Relaxed surfaces of AgHf2In5B8O24 (P63/m)

Miller indices refer to the conventional cell with roughly a = 4.9 Å, c = 42.3 Å. A slab's termination, or an adsorbate's site, needn't be the most stable one. Unless it was free, the lattice is the bulk crystal's, which may come from another functional.

A (0001) slab (2 Ag, 16 B, 4 Hf, 10 In and 48 O atoms), relaxed in r2SCAN with the first 60 atoms held:
80
Lattice="4.8589 0 0 -2.4295 4.2079 0 0 0 55.6256" pbc="T T F"
B 0 0 12.557
O 0.685 1.196 12.559
O -1.736 3.016 12.559
O 1.051 4.203 12.559
In 2.429 1.403 13.845
O -0.689 1.612 15.132
B 0 2.805 15.132
O 1.378 2.805 15.132
O -0.689 3.999 15.132
In 0 0 16.419
O 3.118 0.209 17.706
O 1.052 1.403 17.706
B 2.429 1.403 17.707
O 3.119 2.596 17.706
In 0 2.805 18.994
B 0 0 20.282
O 1.378 0.004 20.279
O 4.166 1.191 20.279
O 1.744 3.012 20.279
In 2.429 1.403 21.572
O 0.645 1.583 22.838
B 0 2.805 22.84
O -1.381 2.858 22.838
O 0.736 3.975 22.838
Hf 0 0 24.242
O 1.644 0.285 25.321
O 3.79 1.281 25.321
B 2.429 1.403 25.339
O 1.855 2.642 25.321
Ag 0 2.805 26.988
B 2.429 1.403 28.637
O 1.644 0.285 28.655
O 3.79 1.281 28.655
O 1.855 2.642 28.655
Hf 0 0 29.734
O 0.645 1.583 31.139
B 0 2.805 31.137
O -1.381 2.858 31.139
O 0.736 3.975 31.139
In 2.429 1.403 32.404
B 0 0 33.695
O 1.378 0.004 33.697
O 4.166 1.191 33.697
O 1.744 3.012 33.697
In 0 2.805 34.983
O 3.118 0.209 36.27
O 1.052 1.403 36.27
B 2.429 1.403 36.27
O 3.119 2.596 36.27
In 0 0 37.557
O -0.689 1.612 38.844
B 0 2.805 38.844
O 1.378 2.805 38.844
O -0.689 3.999 38.844
In 2.429 1.403 40.131
B 0 0 41.419
O 0.685 1.196 41.417
O -1.736 3.016 41.417
O 1.051 4.203 41.417
In 0 2.805 42.71
O 0.552 1.568 7.521
B 0 2.805 7.467
O -1.348 2.946 7.521
O 0.796 3.902 7.521
Hf 0 0 8.58
O 1.691 0.236 10.006
O 3.809 1.346 10.006
B 2.429 1.403 10.001
O 1.788 2.626 10.006
In 0 2.805 11.248
O 1.696 0.232 43.994
B 2.429 1.403 43.99
O 3.81 1.353 43.994
O 1.782 2.623 43.994
Hf 0 0 45.376
O 0.56 1.56 46.484
B 0 2.805 46.507
O -1.359 2.943 46.484
O 0.799 3.913 46.484
Ag 2.429 1.403 48.059

A (0001) slab (4 Ag, 32 B, 8 Hf, 20 In and 96 O atoms), relaxed in r2SCAN:
160
Lattice="4.8589 0 0 0 8.4159 0 0 0 57.2749" pbc="T T F"
Ag 2.452 6.998 7.867
O 1.589 0.313 9.053
O 3.752 1.234 9.149
B 2.408 1.42 9.105
O 1.373 5.438 9.135
B 0.016 5.59 9.143
O 4.37 6.869 9.103
O 1.847 2.64 9.205
O 4.053 4.527 9.221
Hf 4.855 0.053 10.232
Hf 2.436 4.162 10.264
O 0.657 1.582 11.645
B 2.42 7.015 11.639
O 1.038 7.064 11.623
O 3.148 8.192 11.619
B 0.009 2.806 11.659
O 3.489 2.847 11.671
O 0.74 3.974 11.674
O 3.07 5.801 11.66
In 2.435 1.396 12.923
In 4.855 5.619 12.908
B 0.002 0 14.206
O 4.174 1.194 14.207
O 1.747 3.009 14.213
B 2.427 4.209 14.209
O 3.806 4.219 14.213
O 1.73 5.398 14.213
O 4.17 7.225 14.204
O 1.381 8.413 14.204
In 0 2.811 15.495
In 2.43 7.008 15.496
O 3.118 0.209 16.779
O 1.051 1.403 16.779
B 2.429 1.403 16.78
O 3.12 2.595 16.784
O 0.689 4.418 16.786
B 0 5.611 16.784
O 3.481 5.611 16.786
O 0.688 6.805 16.781
In 0 0.002 18.068
In 2.43 4.207 18.071
O 4.17 1.612 19.357
B 0 2.805 19.358
O 1.378 2.805 19.357
O 4.17 3.999 19.358
O 1.741 5.821 19.357
B 2.43 7.014 19.356
O 3.808 7.014 19.356
O 1.741 8.207 19.355
In 2.429 1.402 20.644
In 0 5.612 20.644
B 0 0 21.932
O 0.686 1.196 21.93
O 3.122 3.016 21.93
O 1.051 4.205 21.93
B 2.43 4.208 21.932
O 3.115 5.404 21.93
O 0.693 7.225 21.93
O 3.481 8.412 21.93
In 0 2.806 23.223
In 2.43 7.013 23.223
O 1.694 0.233 24.488
B 2.43 1.403 24.489
O 3.81 1.351 24.488
O 1.784 2.625 24.488
O 4.124 4.441 24.488
B 0 5.611 24.49
O 1.381 5.559 24.488
O 4.213 6.833 24.488
Hf 0 0.001 25.893
Hf 2.43 4.208 25.893
O 0.574 1.566 26.972
B 0 2.805 26.99
O 3.499 2.928 26.972
O 0.787 3.922 26.972
O 3.004 5.774 26.972
B 2.43 7.013 26.989
O 1.069 7.136 26.971
O 3.216 8.13 26.972
Ag 2.43 1.403 28.638
Ag 0.001 5.611 28.637
O 0.574 1.566 30.303
B 0 2.806 30.286
O 3.499 2.928 30.304
O 0.787 3.922 30.303
O 3.004 5.774 30.303
B 2.43 7.013 30.285
O 1.069 7.136 30.303
O 3.216 8.13 30.302
Hf 0 0 31.382
Hf 2.43 4.208 31.382
O 1.694 0.233 32.787
B 2.429 1.403 32.785
O 3.81 1.351 32.787
O 1.784 2.625 32.787
O 4.124 4.441 32.787
B 0 5.611 32.786
O 1.381 5.559 32.787
O 4.213 6.833 32.787
In 0 2.805 34.052
In 2.429 7.014 34.052
B 0 0 35.343
O 0.686 1.196 35.345
O 3.122 3.017 35.345
O 1.051 4.204 35.345
B 2.429 4.208 35.343
O 3.115 5.404 35.345
O 0.693 7.224 35.345
O 3.481 8.412 35.345
In 2.43 1.404 36.631
In 0 5.61 36.631
O 4.17 1.613 37.918
B 0 2.806 37.919
O 1.378 2.806 37.919
O 4.17 3.999 37.92
O 1.74 5.82 37.918
B 2.429 7.013 37.917
O 3.807 7.013 37.918
O 1.741 8.207 37.917
In 2.429 4.21 39.207
In 0.001 8.415 39.204
O 3.119 0.21 40.488
O 1.052 1.403 40.489
B 2.43 1.403 40.491
O 3.118 2.597 40.494
O 0.688 4.417 40.496
B 0 5.611 40.495
O 3.481 5.611 40.496
O 0.69 6.803 40.491
In 0.001 2.8 41.779
In 2.429 7.019 41.78
O 1.376 0.011 43.062
B 4.857 0.001 43.066
O 4.159 1.19 43.062
O 1.74 3.017 43.071
B 2.432 4.208 43.069
O 3.81 4.205 43.071
O 1.744 5.402 43.068
O 4.176 7.217 43.062
In 2.426 1.411 44.366
In 0.005 5.604 44.352
O 0.64 1.593 45.615
B 4.849 2.807 45.636
O 3.087 5.79 45.63
B 2.439 7.014 45.616
O 1.06 7.055 45.604
O 3.17 8.182 45.601
O 3.468 2.856 45.652
O 0.719 3.984 45.656
Hf 2.426 4.261 47.043
Hf 0.006 8.37 47.01
O 1.624 0.319 48.054
O 3.802 1.23 48.14
B 2.445 1.382 48.132
O 1.322 5.442 48.126
O 4.276 6.848 48.07
O 1.94 2.661 48.172
O 4.019 4.52 48.222
B 4.837 5.628 48.17
Ag 0.023 2.79 49.408
